Relaxed surfaces of Ti2Sn (P63/mmc)

Miller indices refer to the conventional cell with roughly a = 4.7 Å, c = 5.6 Å. A slab's termination, or an adsorbate's site, needn't be the most stable one. Unless it was free, the lattice is the bulk crystal's, which may come from another functional.

A (11-20) slab (10 Sn and 20 Ti atoms), relaxed in PBEsol:
30
Lattice="5.568 0 0 0 8.1275 0 0 0 24.0849" pbc="T T F"
Sn 1.392 2.508 7.031
Sn 4.176 5.62 7.031
Ti 4.176 2.866 7.427
Ti 1.392 5.262 7.427
Ti 0 0 7.565
Ti 2.784 0 7.565
Ti 1.392 1.385 9.648
Ti 0 4.064 9.598
Ti 2.784 4.064 9.598
Ti 4.176 6.742 9.648
Sn 4.176 1.374 9.712
Sn 1.392 6.754 9.712
Ti 0 0 12.042
Ti 2.784 0 12.042
Sn 1.392 2.707 12.042
Ti 4.176 2.715 12.042
Ti 1.392 5.413 12.042
Sn 4.176 5.42 12.042
Ti 1.392 1.385 14.437
Sn 4.176 1.374 14.373
Ti 4.176 6.742 14.437
Sn 1.392 6.754 14.373
Ti 0 4.064 14.486
Ti 2.784 4.064 14.486
Ti 0 0 16.52
Ti 2.784 0 16.52
Ti 4.176 2.866 16.658
Ti 1.392 5.262 16.658
Sn 1.392 2.508 17.054
Sn 4.176 5.62 17.054

A (10-12) slab (10 Sn and 20 Ti atoms), relaxed in PBEsol:
30
Lattice="4.6924 0 0 0 9.8518 0 0 0 24.6524" pbc="T T F"
Sn 0 4.549 7.226
Ti 2.346 9.654 7.488
Sn 0 8.306 7.819
Ti 0 1.653 7.925
Ti 2.346 6.453 7.855
Ti 2.346 3.532 8.152
Ti 0 6.202 9.622
Sn 2.346 1.29 9.706
Ti 2.346 8.097 9.948
Ti 0 3.148 10.062
Ti 0 0.061 10.29
Sn 2.346 5.059 10.425
Ti 2.346 2.822 11.981
Sn 0 7.783 11.951
Ti 0 4.72 12.326
Ti 2.346 9.646 12.326
Sn 0 1.657 12.702
Ti 2.346 6.618 12.671
Sn 2.346 4.381 14.227
Ti 0 9.379 14.362
Ti 0 6.293 14.591
Ti 2.346 1.343 14.704
Sn 2.346 8.151 14.946
Ti 0 3.238 15.03
Ti 2.346 5.909 16.5
Ti 0 7.787 16.727
Sn 0 1.135 16.834
Ti 2.346 2.987 16.798
Ti 2.346 9.639 17.164
Sn 0 4.891 17.427

A (22-41) slab (36 Sn and 72 Ti atoms), relaxed in PBEsol:
108
Lattice="12.0842 0 0 -5.4664 15.3084 0 0 0 25.0312" pbc="T T F"
Sn 3.413 11.966 7.056
Sn 1.881 6.386 7.638
Sn -0.663 14.261 7.73
Ti 2.704 0.971 7.751
Ti 3.008 3.919 7.842
Ti 0.758 11.947 7.785
Sn 5.625 4.74 7.991
Ti 2.504 9.369 8.03
Ti 4.939 1.853 8.23
Ti 4.486 7.297 8.425
Ti 2.217 14.169 8.4
Sn 7.095 8.397 8.458
Sn 9.792 0.808 8.577
Ti 4.982 10.287 8.652
Ti 7.676 2.816 8.792
Ti 5.077 13.471 8.813
Ti 8.031 5.831 8.893
Sn -1.346 6.505 8.964
Sn -4.248 14.106 8.994
Ti 7.441 11.232 9.199
Ti 10.137 3.633 9.258
Ti 0.374 1.421 9.375
Ti -2.435 9.036 9.36
Ti 0.774 4.563 9.722
Sn 0.117 10.18 9.743
Ti -2.049 12.247 9.715
Ti 2.663 11.573 9.823
Ti 1.077 7.602 9.931
Sn 2.868 2.515 10.128
Ti -1.837 15.2 10.1
Ti 3.285 5.464 10.226
Ti 0.442 13.124 10.24
Sn 6.432 0.701 10.437
Ti 5.568 3.33 10.466
Sn 3.539 8.789 10.554
Ti 5.881 6.403 10.741
Ti 3.241 14.157 10.852
Ti 6.261 9.341 11.006
Ti 8.95 1.794 11.117
Sn 5.257 11.96 11.087
Sn 8.051 4.372 11.208
Ti 8.452 7.343 11.269
Ti 5.743 14.989 11.302
Ti -1.388 5.272 11.481
Ti -4.208 12.92 11.518
Sn -3.299 10.323 11.612
Sn -0.54 2.676 11.668
Ti -1.075 8.278 11.783
Ti 1.583 0.552 11.935
Sn 1.113 6.194 12.249
Ti -0.748 11.242 12.163
Ti 1.966 3.611 12.412
Sn -1.688 13.841 12.442
Ti 1.398 9.226 12.478
Ti 4.309 1.442 12.553
Ti 3.74 7.057 12.62
Sn 1.929 12.135 12.589
Sn 4.593 4.473 12.782
Ti 0.988 14.735 12.868
Ti 4.123 10.116 13.096
Ti 6.781 2.39 13.248
Sn 9.006 0.345 13.419
Sn 6.247 7.992 13.363
Ti 4.449 13.056 13.513
Ti 7.094 5.396 13.551
Ti 6.582 10.987 13.729
Ti 9.339 3.325 13.762
Sn 9.74 6.296 13.824
Ti 8.841 8.874 13.914
Sn 7.068 14.016 13.944
Ti 11.53 1.327 14.026
Ti -3.001 11.819 14.179
Ti -0.174 4.265 14.29
Sn 2.168 1.879 14.477
Ti 0.138 7.338 14.565
Sn -0.725 9.967 14.594
Ti 2.422 5.204 14.806
Ti -0.202 12.852 14.791
Sn 2.838 8.153 14.903
Ti 2.078 10.776 14.931
Ti 4.629 3.066 15.1
Ti -2.423 14.403 15.209
Sn 5.59 0.488 15.288
Ti 4.933 6.105 15.309
Ti 2.289 13.729 15.316
Ti 8.142 1.632 15.671
Ti 5.333 9.247 15.656
Ti 7.654 7.035 15.773
Ti 4.884 14.744 15.832
Sn 4.488 11.87 16.037
Sn 7.052 4.163 16.067
Ti 9.76 4.837 16.138
Ti -1.97 7.852 16.239
Ti 7.248 12.506 16.219
Ti 0.724 0.381 16.38
Sn 7.999 9.86 16.454
Sn 10.696 2.271 16.573
Ti 1.221 3.371 16.606
Ti -1.976 11.807 16.631
Ti 0.767 8.815 16.801
Ti 3.203 1.299 17.001
Sn 0.081 5.928 17.04
Ti 2.698 6.749 17.189
Ti -0.518 14.029 17.246
Ti 3.003 9.697 17.28
Sn 0.903 11.715 17.301
Sn 3.826 4.281 17.393
Sn -3.173 14.01 17.975

A (10-13) slab (28 Sn and 56 Ti atoms), relaxed in PBEsol:
84
Lattice="9.3849 0 0 2.3462 13.4026 0 0 0 26.5177" pbc="T T F"
Ti 9.386 0.294 7.644
Ti 9.386 3.14 7.694
Ti 4.692 3.288 7.694
Sn 2.387 1.797 7.883
Sn 6.999 1.796 7.882
Sn 2.35 7.846 8.181
Sn 7.033 7.815 8.182
Ti 2.361 4.879 8.443
Ti 7.024 4.874 8.449
Ti 4.684 6.643 8.916
Ti 9.391 6.7 8.948
Ti 4.728 9.588 9.1
Ti 9.351 9.586 9.11
Sn 2.349 11.388 9.279
Ti 9.401 12.852 9.342
Sn 7.035 11.446 9.386
Ti 4.675 12.861 9.356
Ti 4.693 1.236 9.911
Ti 9.388 1.21 9.928
Sn 9.387 4.241 10.126
Sn 4.69 4.235 10.162
Ti 2.357 2.941 10.544
Ti 7.028 2.948 10.539
Ti 2.347 6.008 10.788
Ti 7.038 5.999 10.794
Ti 2.348 9.078 10.804
Ti 7.039 9.067 10.805
Sn 4.69 7.813 11.418
Sn 9.389 7.818 11.432
Ti 4.683 10.885 11.44
Ti 9.394 10.893 11.457
Sn 7.048 0.574 11.843
Sn 2.331 0.575 11.866
Ti 2.346 12.562 11.989
Ti 7.033 12.637 12.012
Ti 4.687 2.334 12.488
Ti 9.385 2.338 12.458
Ti 4.701 5.368 12.626
Ti 9.378 5.357 12.621
Sn 2.345 4.108 13.164
Sn 7.04 4.079 13.177
Ti 2.346 7.166 13.259
Ti 7.039 7.166 13.259
Sn 7.038 10.254 13.341
Sn 2.347 10.225 13.354
Ti 4.7 8.976 13.897
Ti 9.376 8.965 13.892
Ti 9.39 11.999 14.029
Ti 4.693 11.994 14.059
Ti 7.045 1.695 14.505
Ti 2.347 1.771 14.529
Sn 4.683 0.356 14.674
Sn 9.4 0.355 14.651
Ti 4.683 3.44 15.061
Ti 9.394 3.447 15.078
Sn 4.689 6.515 15.085
Sn 9.387 6.519 15.1
Ti 2.344 5.254 15.714
Ti 7.039 5.265 15.712
Ti 2.346 8.325 15.73
Ti 7.04 8.333 15.724
Ti 2.335 11.392 15.974
Ti 7.049 11.384 15.979
Sn 4.69 10.091 16.391
Sn 9.387 10.098 16.356
Ti 4.69 13.123 16.59
Ti 9.385 13.097 16.607
Sn 7.043 2.886 17.132
Ti 4.677 1.48 17.175
Ti 9.403 1.471 17.162
Sn 2.343 2.944 17.238
Ti 4.727 4.747 17.408
Ti 9.349 4.744 17.418
Ti 4.686 7.632 17.57
Ti 9.393 7.689 17.602
Ti 2.331 9.453 18.075
Ti 7.053 9.458 18.069
Sn 2.343 6.486 18.336
Sn 7.044 6.517 18.336
Sn 2.305 12.535 18.635
Sn 7.078 12.536 18.635
Ti 9.385 11.045 18.824
Ti 4.692 11.193 18.824
Ti 2.345 0.635 18.874

A (21-30) slab (14 Sn and 28 Ti atoms), relaxed in PBEsol:
42
Lattice="5.568 0 0 0 12.415 0 0 0 24.9397" pbc="T T F"
Sn 1.392 11.569 7.258
Ti 4.176 11.606 7.516
Sn 4.176 6.404 7.945
Ti 2.804 9.005 8.08
Ti 5.548 9.005 8.08
Ti 1.392 6.084 8.449
Sn 1.392 3.306 8.589
Ti 4.176 3.752 8.881
Ti 2.827 0.852 9.465
Ti 5.525 0.852 9.465
Ti 1.392 10.683 9.919
Sn 4.176 10.652 10.023
Ti 4.176 7.922 10.364
Sn 1.392 7.967 10.414
Ti 0.014 5.286 10.815
Ti 2.77 5.286 10.815
Ti 1.392 2.7 11.34
Sn 4.176 2.721 11.422
Sn 1.392 0.051 12.007
Ti 4.176 0.059 11.992
Ti 0 9.755 12.47
Ti 2.784 9.755 12.47
Ti 1.392 7.035 12.948
Sn 4.176 7.043 12.932
Sn 1.392 4.374 13.517
Ti 4.176 4.394 13.6
Ti 2.798 1.808 14.125
Ti 5.554 1.808 14.125
Sn 4.176 11.543 14.526
Ti 1.392 11.587 14.575
Sn 1.392 8.857 14.917
Ti 4.176 8.827 15.021
Ti 0.043 6.242 15.475
Ti 2.741 6.242 15.475
Ti 1.392 3.342 16.058
Sn 4.176 3.788 16.351
Ti 4.176 1.011 16.491
Ti 0.02 10.505 16.859
Ti 2.764 10.505 16.859
Sn 1.392 0.69 16.995
Ti 1.392 7.904 17.424
Sn 4.176 7.941 17.682

A (21-30) slab (28 Sn and 56 Ti atoms), relaxed in PBEsol with the first 32 atoms held:
84
Lattice="5.568 0 0 0 24.83 0 0 0 25.4517" pbc="T T F"
Ti 1.392 6.208 10.934
Sn 4.176 6.208 10.934
Ti 1.392 18.623 10.934
Sn 4.176 18.623 10.934
Sn 1.392 3.547 11.446
Ti 4.176 3.547 11.446
Sn 1.392 15.962 11.446
Ti 4.176 15.962 11.446
Ti 0 0.887 11.958
Ti 2.784 0.887 11.958
Ti 0 13.302 11.958
Ti 2.784 13.302 11.958
Ti 1.392 10.641 12.47
Sn 4.176 10.641 12.47
Ti 1.392 23.056 12.47
Sn 4.176 23.056 12.47
Sn 1.392 7.981 12.982
Ti 4.176 7.981 12.982
Sn 1.392 20.396 12.982
Ti 4.176 20.396 12.982
Ti 0 5.321 13.494
Ti 2.784 5.321 13.494
Ti 0 17.736 13.494
Ti 2.784 17.736 13.494
Ti 1.392 2.66 14.006
Sn 4.176 2.66 14.006
Ti 1.392 15.075 14.006
Sn 4.176 15.075 14.006
Sn 1.392 0 14.518
Ti 4.176 0 14.518
Sn 1.392 12.415 14.518
Ti 4.176 12.415 14.518
Sn 4.176 22.224 7.631
Ti 0.171 24.659 7.655
Ti 2.613 24.659 7.655
Sn 4.176 9.792 7.928
Sn 1.392 6.713 8.036
Ti 1.392 21.988 8.005
Ti 1.392 9.437 8.108
Sn 1.392 19.201 8.097
Ti 4.176 7.145 8.427
Ti 4.176 19.601 8.425
Sn 4.176 1.967 8.975
Sn 4.176 14.36 9.039
Ti 0.008 4.468 9.088
Ti 2.776 4.468 9.088
Ti 0.001 16.882 9.1
Ti 2.783 16.882 9.1
Ti 1.392 1.749 9.424
Ti 1.392 14.162 9.484
Ti 4.176 24.091 9.815
Sn 1.392 11.499 9.901
Ti 4.176 11.727 9.878
Sn 1.392 23.885 10.004
Ti 0.007 8.834 10.391
Ti 2.777 8.834 10.391
Ti 0.001 21.239 10.352
Ti 2.783 21.239 10.352
Ti 2.791 9.788 15.061
Ti 5.561 9.788 15.061
Ti 2.785 22.213 15.099
Ti 5.567 22.213 15.099
Sn 4.176 19.567 15.448
Ti 1.392 6.895 15.574
Sn 4.176 7.123 15.551
Ti 1.392 19.361 15.637
Ti 4.176 4.46 15.968
Ti 4.176 16.874 16.028
Ti 2.785 1.74 16.352
Ti 5.567 1.74 16.352
Sn 1.392 4.263 16.412
Ti 2.792 14.154 16.364
Ti 5.56 14.154 16.364
Sn 1.392 16.655 16.477
Ti 1.392 11.478 17.025
Ti 1.392 23.852 17.027
Ti 4.176 9.186 17.344
Sn 4.176 11.91 17.415
Ti 4.176 21.465 17.447
Sn 4.176 24.251 17.354
Sn 1.392 8.83 17.524
Ti 2.955 18.794 17.796
Ti 5.397 18.794 17.796
Sn 1.392 21.228 17.82

A (11-24) slab (18 Sn and 36 Ti atoms), relaxed in PBEsol:
54
Lattice="8.1275 0 0 0 10.9123 0 0 0 24.2772" pbc="T T F"
Sn 5.431 0.683 7.206
Sn 2.696 6.139 7.206
Ti 2.761 0.804 7.504
Ti 5.367 6.26 7.504
Ti 4.035 3.451 7.591
Ti 4.092 8.907 7.591
Sn 6.805 4.061 8.264
Sn 1.322 9.518 8.264
Ti 1.374 4.243 8.63
Ti 6.754 9.699 8.63
Ti 8.089 1.441 8.659
Ti 0.038 6.897 8.659
Ti 5.434 2.141 9.712
Ti 4.083 4.876 9.732
Ti 2.694 7.597 9.712
Ti 4.044 10.332 9.732
Sn 2.688 2.169 9.793
Sn 5.44 7.625 9.793
Ti 1.352 0.052 10.81
Ti 6.775 5.508 10.81
Ti 8.111 2.878 10.924
Ti 0.017 8.334 10.924
Sn 6.774 0.162 11.023
Sn 1.354 5.618 11.023
Ti 4.064 0.823 12.139
Ti 2.726 3.551 12.139
Sn 5.433 3.551 12.139
Ti 4.064 6.279 12.139
Sn 2.695 9.007 12.139
Ti 5.402 9.007 12.139
Sn 1.354 1.485 13.254
Sn 6.774 6.941 13.254
Ti 8.111 4.225 13.353
Ti 0.017 9.681 13.353
Ti 6.775 1.595 13.468
Ti 1.352 7.051 13.468
Ti 4.083 2.226 14.545
Sn 2.688 4.933 14.484
Ti 4.044 7.683 14.545
Sn 5.44 10.389 14.484
Ti 5.434 4.962 14.565
Ti 2.694 10.418 14.565
Ti 0.038 0.206 15.618
Ti 1.374 2.86 15.647
Ti 8.089 5.662 15.618
Ti 6.754 8.316 15.647
Sn 6.805 3.041 16.013
Sn 1.322 8.497 16.013
Ti 4.035 3.652 16.686
Ti 4.092 9.108 16.686
Ti 5.367 0.843 16.774
Ti 2.761 6.299 16.774
Sn 2.696 0.964 17.072
Sn 5.431 6.42 17.072

A (10-10) slab (16 Sn and 32 Ti atoms), relaxed in PBEsol with the first 20 atoms held:
48
Lattice="5.568 0 0 0 9.3849 0 0 0 30.9551" pbc="T T F"
Sn 1.392 2.346 12.768
Ti 4.176 2.346 12.768
Sn 1.392 7.039 12.768
Ti 4.176 7.039 12.768
Ti 0 0 14.123
Ti 2.784 0 14.123
Ti 0 4.692 14.123
Ti 2.784 4.692 14.123
Ti 1.392 2.346 15.478
Sn 4.176 2.346 15.478
Ti 1.392 7.039 15.478
Sn 4.176 7.039 15.478
Sn 1.392 0 16.832
Ti 4.176 0 16.832
Sn 1.392 4.692 16.832
Ti 4.176 4.692 16.832
Ti 0 2.346 18.187
Ti 2.784 2.346 18.187
Ti 0 7.039 18.187
Ti 2.784 7.039 18.187
Sn 4.176 7.039 7.449
Ti 1.392 7.039 7.816
Sn 1.392 0.387 8.496
Sn 1.392 4.305 8.496
Ti 4.176 0.069 8.709
Ti 4.176 4.623 8.709
Ti 2.833 2.346 10.142
Ti 5.519 2.346 10.142
Ti 2.793 7.039 10.073
Ti 5.559 7.039 10.073
Ti 1.392 0.002 11.332
Ti 1.392 4.69 11.332
Sn 4.176 4.697 11.404
Sn 4.176 9.38 11.404
Sn 4.176 4.744 19.546
Sn 4.176 9.333 19.546
Ti 1.392 5.062 19.678
Ti 1.392 9.015 19.678
Sn 1.392 2.346 20.654
Ti 4.176 2.346 20.933
Ti 4.176 7.039 21.034
Sn 1.392 7.039 21.852
Ti 0.007 0.215 22.127
Ti 2.777 0.215 22.127
Ti 0.007 4.477 22.127
Ti 2.777 4.477 22.127
Ti 1.392 2.346 23.372
Sn 4.176 2.346 23.749

A (0001) slab (6 Sn and 12 Ti atoms), relaxed in PBEsol with the first 6 atoms held:
18
Lattice="4.6924 0 0 -2.3462 4.0638 0 0 0 30.0119" pbc="T T F"
Ti 0 0 12.918
Sn 2.346 1.355 14.31
Ti 0 2.709 14.31
Ti 0 0 15.702
Ti 2.346 1.355 17.094
Sn 0 2.709 17.094
Ti 0 0 7.634
Sn 2.346 1.355 8.417
Ti 0 2.709 8.913
Ti 0 0 10.138
Ti 2.346 1.355 11.426
Sn 0 2.709 11.586
Ti 0 0 18.447
Sn 2.346 1.355 19.832
Ti 0 2.709 19.941
Ti 0 0 21.234
Ti 2.346 1.355 22.517
Sn 0 2.709 22.803

A (10-13) slab (28 Sn and 56 Ti atoms), relaxed in PBEsol:
84
Lattice="4.6924 0 0 0 26.8052 0 0 0 26.5177" pbc="T T F"
Sn 0 4.203 7.394
Sn 2.346 17.681 7.454
Ti 0 1.354 7.616
Ti 0 16.474 8.145
Ti 2.346 3.079 8.22
Ti 0 19.323 8.335
Ti 2.346 5.944 8.36
Ti 2.346 9.136 8.476
Ti 0 22.531 8.497
Sn 0 7.765 8.613
Sn 2.346 21.147 8.582
Sn 2.346 0.369 8.857
Sn 0 13.794 8.905
Ti 0 10.879 9.226
Ti 2.346 24.29 9.227
Ti 2.346 12.699 9.811
Ti 0 26.126 9.841
Ti 0 2.292 9.923
Ti 2.346 15.708 9.895
Ti 0 5.398 10.039
Ti 2.346 18.805 10.098
Sn 0 17.544 10.627
Sn 2.346 4.147 10.675
Ti 2.346 7.206 10.672
Ti 0 20.613 10.662
Sn 2.346 10.226 10.91
Sn 0 23.641 10.922
Ti 0 8.925 11.314
Ti 2.346 22.316 11.256
Ti 0 12.052 11.545
Ti 0 15.015 11.536
Ti 2.346 1.591 11.58
Ti 2.346 25.452 11.562
Sn 2.346 13.884 12.319
Sn 0 0.468 12.364
Ti 0 3.476 12.434
Ti 2.346 16.916 12.416
Sn 0 6.543 12.597
Sn 2.346 19.98 12.624
Ti 2.346 5.28 13.136
Ti 0 18.696 13.095
Ti 2.346 8.323 13.259
Ti 0 21.725 13.259
Ti 2.346 11.366 13.382
Ti 0 24.754 13.423
Sn 0 10.102 13.92
Sn 2.346 23.471 13.894
Ti 0 13.169 14.084
Ti 2.346 26.534 14.101
Sn 2.346 2.761 14.199
Sn 0 16.178 14.154
Ti 2.346 15.054 14.938
Ti 0 1.63 14.981
Ti 0 4.594 14.972
Ti 2.346 17.999 14.956
Ti 0 7.721 15.203
Ti 2.346 21.135 15.262
Sn 2.346 6.42 15.607
Sn 0 19.81 15.595
Ti 2.346 9.439 15.846
Sn 2.346 12.499 15.843
Ti 0 22.838 15.856
Sn 0 25.907 15.891
Ti 2.346 24.645 16.42
Ti 0 11.248 16.478
Ti 2.346 0.938 16.622
Ti 0 14.354 16.594
Ti 2.346 3.947 16.707
Ti 0 17.324 16.676
Ti 0 5.767 17.292
Ti 2.346 19.16 17.29
Sn 0 2.851 17.613
Sn 2.346 16.277 17.661
Sn 0 8.88 17.905
Sn 2.346 22.304 17.936
Ti 2.346 7.509 18.042
Ti 0 20.92 18.02
Ti 2.346 10.701 18.158
Ti 0 24.128 18.182
Ti 2.346 13.566 18.298
Ti 0 0.172 18.373
Ti 0 15.292 18.902
Sn 0 12.443 19.123
Sn 2.346 25.769 19.064
